Relaxed crystal structures

Zr5O2 (C2/c), relaxed in PBEsol:
{"group": "C2/c", "cell": {"a": 14.138, "b": 5.592, "c": 6.082, "beta": 104.89}, "sites": [["Zr", "4e", 0, 0.0911, 0.25], ["Zr", "8f", 0.1026, 0.4201, 0.9542], ["Zr", "8f", 0.2, 0.0817, 0.6489], ["O", "8f", 0.1506, 0.2463, 0.2985]]}

HfZrO (P-31m), relaxed in r2SCAN:
{"group": "P-31m", "cell": {"a": 5.594, "c": 10.341}, "sites": [["Hf", "6k", 0.3325, 0, 0.1257], ["Zr", "6k", 0.6654, 0, 0.3708], ["O", "2c", "1/3", "2/3", 0], ["O", "2d", "1/3", "2/3", 0.5], ["O", "2e", 0, 0, 0.2451]]}
